Relaxed structures: amorphous As5Se67Te28

A learned potential made each cell by melting and quenching, and DFT then relaxed it at 0 K.

A cell of the glass, with its volume free (As4Se66Te28), relaxed in r2SCAN+rVV10:
98
Lattice="14.5963 0 0 0 14.5963 0 0 0 14.5963" pbc="T T T"
Te 9.621 7.086 0.039
Se 9.055 0.003 0.115
Te 3.934 1.985 0.093
Se 5.738 7.415 0.164
Se 1.562 10.596 0.179
Se 11.146 9.236 0.284
Se 1.45 7.626 0.433
Se 5.256 9.71 0.487
Se 3.306 4.78 0.727
Se 9.466 2.155 0.888
Se 7.334 3.096 1.225
Se 10.755 5.179 1.282
Se 6.244 12.686 1.501
As 14.108 7.258 1.943
Se 8.146 11.46 2.07
Te 5.124 5.978 2.178
Se 1.941 3.658 2.32
Se 8.519 7.672 2.493
Se 11.779 12.116 2.675
Te 9.667 13.376 2.924
Se 3.581 0.204 3.032
Se 0.077 9.084 3.327
Te 4.604 12.398 3.528
Te 0.749 5.539 3.584
Se 10.426 8.397 3.611
Se 12.747 2.948 3.759
Te 3.103 9.289 3.847
Se 6.993 1.747 3.92
Se 5.734 9.574 4.111
Se 0.462 12.531 4.112
Te 11.686 6.215 4.253
Te 8.635 3.516 4.421
Se 11.169 1.402 4.54
Se 0.239 1.817 4.589
Se 7.125 5.571 5.149
Te 13.116 11.239 5.289
Te 2.872 6.943 5.43
Te 2.906 0.723 5.453
Se 9.026 13.253 5.525
Se 9.757 10.977 5.691
Te 2.143 12.672 6.063
Se 12.97 7.112 6.292
Se 6.238 10.585 6.252
As 14.507 3.076 6.645
Se 12.982 13.367 6.746
Se 11.037 1.626 6.907
Se 2.02 4.155 6.915
Se 5.984 4.488 6.902
Te 0.572 9.794 6.891
Te 8.55 2.304 7.143
Se 9.246 8.071 7.327
Se 4.596 7.501 7.374
Te 4.154 9.973 7.546
Se 5.887 14.499 7.514
As 9.425 10.404 8.03
Se 12.437 5.852 8.176
Se 7.873 13.56 8.393
Te 0.014 1.072 8.459
Se 9.247 4.55 8.542
Te 11.437 12.905 8.794
Se 4.146 13.621 8.835
Te 3.274 2.72 8.896
Se 7.002 5.21 8.924
Se 11.671 10.358 8.943
Se 0.7 11.082 9.09
Te 10.483 7.162 9.346
Se 9.066 0.71 9.414
Se 1.774 6.341 9.405
Se 6.489 8.536 10.211
Te 5.535 10.954 10.244
Se 14.11 2.836 10.278
Se 0.062 9.435 10.642
Te 2.962 4.625 10.943
Te 3.563 0.634 10.966
Se 6.389 2.751 11.029
Te 2.449 8.252 10.999
Se 12.139 2.139 11.297
Se 5.14 7.103 11.477
Se 9.187 9.301 11.768
Te 0.881 13.384 11.799
Se 6.48 0.503 11.943
Te 9.089 11.988 11.904
Se 8.193 3.873 12.016
Se 8.884 0.332 12.236
Se 13.442 12.007 12.321
Se 11.236 6.133 12.494
Se 6.619 11.884 12.451
Se 11.436 9.399 12.566
Se 2.248 2.357 12.853
Te 0.544 6.322 12.968
Se 12.951 1.062 13.312
Se 11.973 13.616 13.468
Se 3.543 10.277 13.57
As 11.677 4.224 13.792
Se 7.27 4.741 13.967
Se 14.091 4.33 14.203
Se 4.021 13.855 14.231
Te 1.609 13.318 14.583

A cell of the glass, with its volume free (As6Se68Te28), relaxed in r2SCAN+rVV10:
102
Lattice="14.785 0 0 0 14.785 0 0 0 14.785" pbc="T T T"
Se 9.871 9.385 0.168
Te 9.389 12.903 0.222
Se 2.44 3.352 0.474
As 11.474 7.678 0.636
Te 0.018 2.211 0.783
Se 5.68 5.721 0.811
Se 14.288 8.683 0.983
Te 11.015 3.968 1.136
Te 7.118 7.724 1.437
As 5.233 12.984 1.609
Se 2.899 13.576 1.626
Te 14.348 6.104 1.79
Se 11.904 0.447 2.156
Se 7.088 3.213 2.235
Te 1.574 9.582 2.179
Se 3.19 0.983 2.5
Te 3.855 6.324 2.533
Se 13.475 13.498 2.566
Se 5.188 10.815 2.735
Se 9.046 4.371 2.829
Se 7.427 0.954 2.978
Se 14.382 3.445 2.97
Se 10.853 7.469 2.958
Te 9.608 12.913 2.954
Se 12.914 6.661 3.842
Se 7.576 6.827 3.834
Se 13.043 10.526 3.843
Se 8.796 10.587 3.776
Se 1.446 7.85 4.105
Te 11.823 2.051 4.201
Se 1.755 0.951 4.381
Te 4.286 4.192 4.36
As 12.396 12.701 4.572
Se 5.244 12.084 4.693
Te 5.68 8.179 4.89
Te 7.767 1.246 5.454
Se 10.246 0.645 5.73
Se 2.7 9.152 5.653
Se 2.288 4.852 5.81
Te 7.623 11.545 5.77
Se 12.799 9.284 5.876
Se 10.909 4.774 6.004
Se 1.352 11.05 6.065
Se 14.235 13.614 6.053
Te 3.083 14.567 6.194
Te 13.223 4.255 6.904
Te 7.249 4.449 6.916
Se 11.143 10.425 7.034
Se 4.332 1.773 7.2
Te 7.064 8.645 7.243
Se 9.568 4.083 7.886
As 3.312 4.945 8.013
Se 0.277 10.328 8.025
Se 4.946 12.413 8.068
Te 12.936 14.328 8.074
Se 13.547 6.387 8.23
Se 6.337 6.368 8.332
As 3.887 10.263 8.509
Se 2.499 7.149 8.749
Se 1.32 3.814 8.939
Se 9.528 12.198 8.882
Te 6.412 0.756 9.131
Te 12.148 11.797 9.176
Te 2.34 1.479 9.435
Se 9.937 0.758 9.604
Se 1.876 10.958 9.689
Se 4.757 13.847 10.008
Se 11.921 9.03 10.333
Se 13.063 5.491 10.413
Se 7.967 8.917 10.512
Se 4.954 9.715 10.541
Se 8.199 0.078 11.044
Te 3.715 7.283 10.971
Te 8.382 11.451 10.993
As 0.121 13.66 11.092
Te 9.947 7.39 11.162
Te 11.526 1.872 11.319
Te 7.561 3.665 11.253
Se 0.492 1.234 11.38
Se 4.836 3.827 11.421
Se 10.38 4.064 11.528
Se 14.615 6.516 11.747
Se 12.586 13.387 11.713
Te 1.869 4.87 11.84
Se 7.531 6.044 11.976
Se 4.251 1.678 12.164
Se 12.969 9.258 12.416
Se 2.203 9.597 13.106
Se 1.371 13.475 13.189
Se 10.483 0.505 13.493
Se 5.88 8.748 13.5
Te 11.498 11.057 13.686
Se 13.468 3.459 13.944
Se 6.939 10.915 13.979
Se 0.861 11.309 14.015
Se 5.096 12.354 14.037
Se 7.076 0.35 14.251
Se 10.348 5.816 14.327
Se 5.115 1.668 14.368
Se 8.899 1.952 14.438
Se 2.091 5.469 14.378
Se 3.816 8.963 14.772

A cell of the glass, with its volume free (As4Se66Te28), relaxed in r2SCAN+rVV10:
98
Lattice="14.5819 0 0 0 14.5819 0 0 0 14.5819" pbc="T T T"
Se 0.821 2.844 0.001
Se 14.126 8.035 0.056
Se 3.391 7.653 0.165
Se 13.196 14.342 0.159
Se 0.818 0.515 0.491
Se 2.513 12.292 0.935
Se 3.906 1.39 1.223
Se 11.593 3.258 1.261
Te 13.156 5.228 1.349
As 9.189 6.744 1.411
As 14.331 10.029 1.359
Se 10.358 8.834 1.451
Se 4.061 10.669 1.602
Se 8.44 14.201 1.673
Se 6.406 13.045 1.968
As 1.911 7.194 2.055
Te 3.812 3.927 2.197
Se 6.991 7.357 2.156
Te 12.064 0.332 2.375
Se 1.414 9.365 3.004
Se 11.333 12.509 3.048
Se 1.594 3.418 3.242
Se 3.835 6.596 3.372
Se 7.565 2.124 3.599
Se 12.43 6.025 3.723
Te 10.632 4.234 3.939
Se 13.097 11.437 4.196
Te 1.898 0.49 4.321
Se 4.473 0.618 4.421
Se 9.455 1.282 4.684
Te 6.862 4.419 4.676
Te 7.389 7.81 4.682
Se 7.37 11.901 4.662
Te 5.738 9.981 4.95
Te 1.887 5.931 5.274
Se 2.126 12.621 5.403
Se 13.318 2.265 5.546
Se 10.849 9.427 5.813
Se 12.538 0.117 6.175
Se 3.182 8.009 6.269
Se 12.325 11.231 6.405
Se 8.507 0.091 6.502
Te 9.719 4.783 6.584
Se 4.945 0.563 6.708
Te 5.331 3.842 6.874
Se 2.203 1.968 7.033
Se 14.065 8.425 6.975
Te 8.592 11.679 6.983
Se 14.429 6.1 7.111
Se 0.641 12.444 7.185
Se 4.754 12.731 7.178
Se 14.577 2.916 7.391
Te 10.73 0.514 7.997
As 10.263 8.41 7.965
Te 1.693 9.277 8.045
Se 8.013 9.267 7.967
Se 11.429 3.811 8.232
Se 6.614 12.512 8.537
Te 7.319 3.905 8.967
Se 4.887 7.485 9.044
Se 2.918 3.097 9.083
Se 1.342 13.551 9.291
Se 12.261 5.716 9.355
Te 2.326 6.715 9.421
Se 11.16 10.014 9.563
Se 12.936 0.996 9.957
Te 8.19 0.659 10.161
Se 3.865 1.307 10.248
Te 13.707 12.944 10.293
Se 9.583 13.118 10.508
Se 0.33 10.251 10.562
Te 12.997 8.591 10.699
Se 10.496 6.208 10.82
Se 5.789 4.462 10.916
Se 5.793 6.843 11.08
Te 3.536 11.322 11.344
Se 5.323 13.15 11.338
Se 9.749 2.41 11.408
Se 2.003 7.172 11.776
Se 2.314 0.7 11.959
Se 11.628 1.21 11.964
Te 0.643 2.913 12.016
Se 8.679 11.9 12.342
Se 5.149 9.688 12.421
Te 8.673 8.86 12.617
Se 13.777 5.292 12.662
Te 11.302 5.127 13.117
Se 12.196 11.032 13.366
Te 4.904 1.907 13.526
Te 11.448 8.56 13.635
Se 8.306 6.539 13.694
Se 5.516 13.496 13.677
Te 2.96 5.244 14.08
Se 1.124 11.031 14.166
Se 8.568 0.907 14.255
Se 7.191 2.783 14.449
Te 10.228 12.292 14.366
Te 6.115 11.033 14.56

A cell of the glass, with its volume free (As6Se68Te28), relaxed in r2SCAN+rVV10:
102
Lattice="14.9337 0 0 0 14.9337 0 0 0 14.9337" pbc="T T T"
Te 3.546 3.627 0.013
Te 3.175 10.226 0.147
Te 14.848 12.459 0.245
Se 12.999 14.322 0.239
Se 12.79 5.964 0.358
Se 7.813 9.899 0.708
Se 0.013 2.885 0.777
Se 7.144 5.048 0.847
Se 2.558 7.739 0.872
Se 11.004 7.308 1.09
Se 5.779 13.4 1.217
Se 4.28 1.808 1.682
Se 11.479 1.893 1.667
Se 12.076 9.317 1.663
Se 6.187 8.568 1.76
As 13.736 1.003 1.864
Se 7.938 3.122 2.062
Te 1.475 13.657 2.126
Se 9.679 12.58 2.182
Se 4.433 10.059 2.364
Se 14.567 3.915 2.926
Se 2.41 5.629 3.359
Se 5.305 14.128 3.421
Se 4.747 5.579 3.636
As 1.832 3.32 3.693
Se 11.097 1.888 4.005
Se 8.775 7.986 4.018
Te 10.957 11.798 4.129
Se 12.805 13.709 4.277
Te 8.177 4.139 4.351
Te 0.165 12.642 4.425
Se 7.075 0.302 4.462
Se 10.769 4.149 4.46
Se 8.186 10.263 4.633
Se 13.976 7.345 5.163
Se 4.867 8.83 5.36
Te 0.769 0.768 5.605
Se 10.336 7.45 5.633
Se 3.077 14.603 5.616
Te 1.477 8.346 5.695
Se 7.71 13.454 5.939
Se 1.5 3.204 6.093
Te 5.015 6.212 6.087
Se 10.008 13.39 6.056
Se 13.777 5.598 6.642
Se 8.054 10.038 6.924
Se 2.273 11.122 6.865
Te 4.977 3.281 7.036
Se 8.758 6.163 7.004
Se 13.136 10.472 7.071
Se 5.63 9.979 7.212
Se 11.431 1.075 7.316
Se 3.21 13.244 7.523
Se 2.104 6.845 7.64
Te 0.005 12.1 7.893
Se 12.562 2.841 8.284
Se 7.145 3.659 8.341
Te 9.418 0.422 8.967
Se 3.43 1.36 9.033
Te 10.1 5.427 9.022
Te 13.384 6.491 9.034
Te 11.935 9.601 9.133
Se 5.604 0.434 9.228
Te 14.722 1.621 9.169
Se 0.805 7.642 9.443
Te 6.224 12.338 9.437
Se 10.762 11.89 9.609
Se 12.615 13.329 9.668
Te 5.698 5.16 9.878
Se 7.375 10.069 10.126
Te 3.457 9.465 10.338
Se 2.196 14.801 10.462
Se 9.593 7.334 10.68
Se 9.766 1.943 10.902
As 14.81 10.702 10.92
Se 4.604 3.551 11.346
Te 0.007 3.223 11.386
Se 6.036 0.722 11.552
Se 13.869 12.837 11.618
Se 2.151 11.126 11.764
Te 7.151 13.315 12.046
Se 11.539 4.414 12.138
Se 8.622 10.449 12.14
Te 4.241 7.594 12.201
Te 7.922 6.348 12.323
Te 11.574 0.946 12.507
As 2.531 1.138 12.525
Se 2.489 5.766 12.609
Se 11.869 9.598 12.814
Se 10.426 13.651 12.834
Se 14.213 9.469 12.93
Se 12.993 6.165 12.986
Se 0.194 1.355 13.106
Se 5.367 11.806 13.292
As 6.732 9.772 13.487
Te 9.615 4.594 13.777
Se 5.912 4.079 13.963
Se 2.989 14.294 14.08
Se 1.113 6.794 14.304
Te 8.559 14.076 14.556
As 5.058 0.404 14.832
Te 11.222 11.031 14.849

A cell of the glass, with its volume free (As4Se66Te28), relaxed in r2SCAN+rVV10:
98
Lattice="14.7088 0 0 0 14.7088 0 0 0 14.7088" pbc="T T T"
Se 10.805 1.828 0.057
Se 11.157 10.274 0.149
Se 13.38 10.899 0.053
Te 8.362 5.387 0.169
Te 8.374 8.176 0.219
Se 2.161 14.547 0.217
Se 2.049 10.791 0.342
Se 3.616 5.829 0.524
Se 8.4 2.116 0.574
Se 13.307 13.25 0.761
Se 5.424 2.699 0.892
Se 9.528 13.676 1.255
Se 14.372 7.84 1.392
Te 8.186 11.453 1.68
Te 11.276 8.242 1.866
Se 3.976 12.818 2.25
Te 5.083 4.758 2.306
Se 14.001 5.611 2.3
Se 11.66 13.41 2.323
Te 5.721 14.631 2.429
Se 7.411 8.521 2.627
Se 1.248 1.941 2.795
Te 9.902 5.103 2.888
Te 8.779 1.418 3.078
Se 0.419 9.117 3.15
Te 13.568 2.681 3.304
As 2.137 13.517 3.782
As 9.479 8.5 3.92
Se 8.017 3.772 3.956
Te 12.586 10.041 4.07
Se 9.978 10.828 4.258
Se 2.352 5.334 4.472
Te 12.987 6.627 4.504
Se 7.076 13.653 4.535
Te 13.528 12.603 4.806
Se 2.475 11.414 4.928
Se 6.48 11.483 5.047
Te 2.289 2.68 5.099
Se 6.208 6.747 5.097
Se 11.246 4.968 5.228
Te 4.269 8.422 5.231
Se 3.225 0.055 5.473
Te 5.061 2.597 5.567
Te 13.26 1.291 5.67
Se 10.017 13.538 6.152
Se 1.119 6.029 6.299
Se 0.561 11.586 6.317
Se 9.505 1.096 6.457
Te 5.504 5.004 6.901
Se 7.252 0.982 7.194
Se 11.244 8.648 7.227
Se 9.189 7.559 7.262
Se 4.276 9.423 7.515
Te 5.671 11.678 7.49
Te 13.872 3.51 7.618
Se 0.433 14.578 7.86
Se 11.302 12.844 8.021
Se 14.609 8.742 8.126
Se 8.569 4.265 8.214
Te 2.467 5.634 8.543
Te 12.835 6.914 8.571
Se 1.037 1.922 8.775
Se 10.031 11.078 8.88
Se 7.964 8.312 9.126
Se 2.544 12.685 9.118
Te 3.955 0.823 9.279
As 7.564 2.302 9.258
Se 12.147 2.523 9.312
Se 5.262 3.145 9.4
Se 0.247 5.169 9.711
Te 10.518 4.393 9.864
Te 0.036 12.712 9.96
Se 1.179 8.904 10.051
Te 8.338 12.201 10.423
Se 6.067 14.578 10.537
Se 3.767 11.481 10.722
Se 8.382 6.922 10.976
Se 0.17 10.488 11.483
Se 3.63 3.285 12.236
Se 11.488 13.757 12.222
Se 7.559 2.862 12.333
Se 9.943 8.224 12.264
Se 11.907 6.998 12.436
Se 10.816 1.276 12.47
Se 3.735 13.084 12.461
Se 13.578 3.966 12.625
Se 9.645 12.364 12.597
Se 6.554 0.743 12.66
Se 6.352 10.431 12.966
Te 5.712 4.548 13.231
Se 2.827 9.19 13.542
As 1.626 12.658 13.465
Se 0.616 1.319 13.765
Te 11.357 4.726 13.764
Se 0.558 5.133 13.786
Se 5.093 8.741 14.073
Te 2.26 3.298 14.452
Se 6.373 12.12 14.621

A cell of the glass, with its volume free (As6Se68Te28), relaxed in r2SCAN+rVV10:
102
Lattice="14.781 0 0 0 14.781 0 0 0 14.781" pbc="T T T"
Te 2.455 13.133 0.21
Se 12.449 8.985 0.336
Se 3.212 3.485 0.363
Se 1.065 4.493 0.577
Se 4.864 6.83 0.639
Te 10.083 9.903 0.858
Se 11.625 1.742 1.154
Se 0.503 10.005 1.228
Se 4.677 4.76 1.729
Se 0.714 1.45 1.843
Te 12.406 4.115 1.784
Se 6.809 9.834 1.959
Se 4.207 13.91 1.966
Se 6.645 1.782 2.082
Se 10.584 12.074 2.108
Se 8.146 14.718 2.06
Te 0.082 13.85 2.256
Se 8.239 4.905 2.36
Te 3.07 7.406 2.511
As 13.386 9.224 2.533
Se 2.374 9.829 2.677
Se 13.95 6.943 3.085
Se 9.964 6.023 3.344
Se 6.786 8.024 3.44
Se 6.397 11.709 3.423
As 3.309 0.811 3.468
Te 14.107 2.999 3.694
Se 7.303 3.191 3.814
Se 10.449 11.009 4.252
Se 12.235 0.076 4.549
Se 10.237 1.271 4.534
Se 8.815 7.911 4.513
Se 1.704 14.214 4.712
Se 5.338 0.479 4.85
Te 3.373 12.098 5.359
Se 13.489 7.188 5.46
Se 12.575 4.395 5.622
Se 4.114 6.311 5.564
Se 1.762 6.377 5.65
Te 7.413 11.071 5.709
Te 12.043 12.387 5.743
Se 14.462 9.416 5.847
Se 5.091 9.924 6.182
Se 0.475 1.943 6.44
Se 10.031 2.425 6.597
Te 2.875 3.012 6.613
As 1.826 8.642 6.552
Te 4.264 0.738 7.185
Te 7.681 1.471 7.156
Se 8.203 5.086 7.24
Se 10.379 13.531 7.347
Se 13.905 3.634 7.425
Se 11.316 10.056 7.351
Te 10.2 6.548 7.675
Se 14.588 12.989 7.757
Se 4.667 5.826 7.893
Te 2.111 11.723 7.878
Se 6.72 6.882 7.958
Se 7.968 10.465 8.576
Te 4.659 9.774 8.806
As 10.139 11.514 8.783
Se 1.452 8.05 8.898
Se 14.72 0.151 9.035
Te 13.804 7.369 9.108
Te 8.177 14.667 9.328
Te 5.958 12.188 9.381
As 13.292 9.814 10.013
Se 3.412 13.505 10.004
Se 11.497 2.379 10.155
Se 10.498 6.189 10.171
Se 5.034 2.106 10.302
As 12.371 4.618 10.493
Se 12.066 13.034 10.596
Se 1.335 2.616 10.848
Te 2.406 4.904 10.979
Se 6.278 5.666 11.009
Te 7.814 2.222 11.061
Se 11.203 9.263 11.135
Te 1.566 11.419 11.517
Te 14.352 14.055 11.486
Se 3.304 9.474 11.642
Te 4.486 0.239 11.84
Se 8.837 12.164 11.932
Se 6.253 7.784 12.016
Se 10.297 1.762 12.081
Se 0.573 6.276 12.056
Se 14.337 9.941 12.23
Te 11.372 11.488 12.522
Se 8.46 8.264 12.587
Se 5.387 4.423 12.847
Te 1.875 1.105 12.894
Se 12.397 4.915 12.869
Se 7.069 2.965 13.529
Te 9.88 4.641 13.452
Te 13.079 1.147 13.811
Se 4.205 9.887 13.833
Se 4.687 12.145 13.875
Se 7.931 12.784 13.945
Se 1.262 6.569 14.315
Se 9.09 6.924 14.428
Te 9.403 0.115 14.643
Se 13.416 13.559 14.643
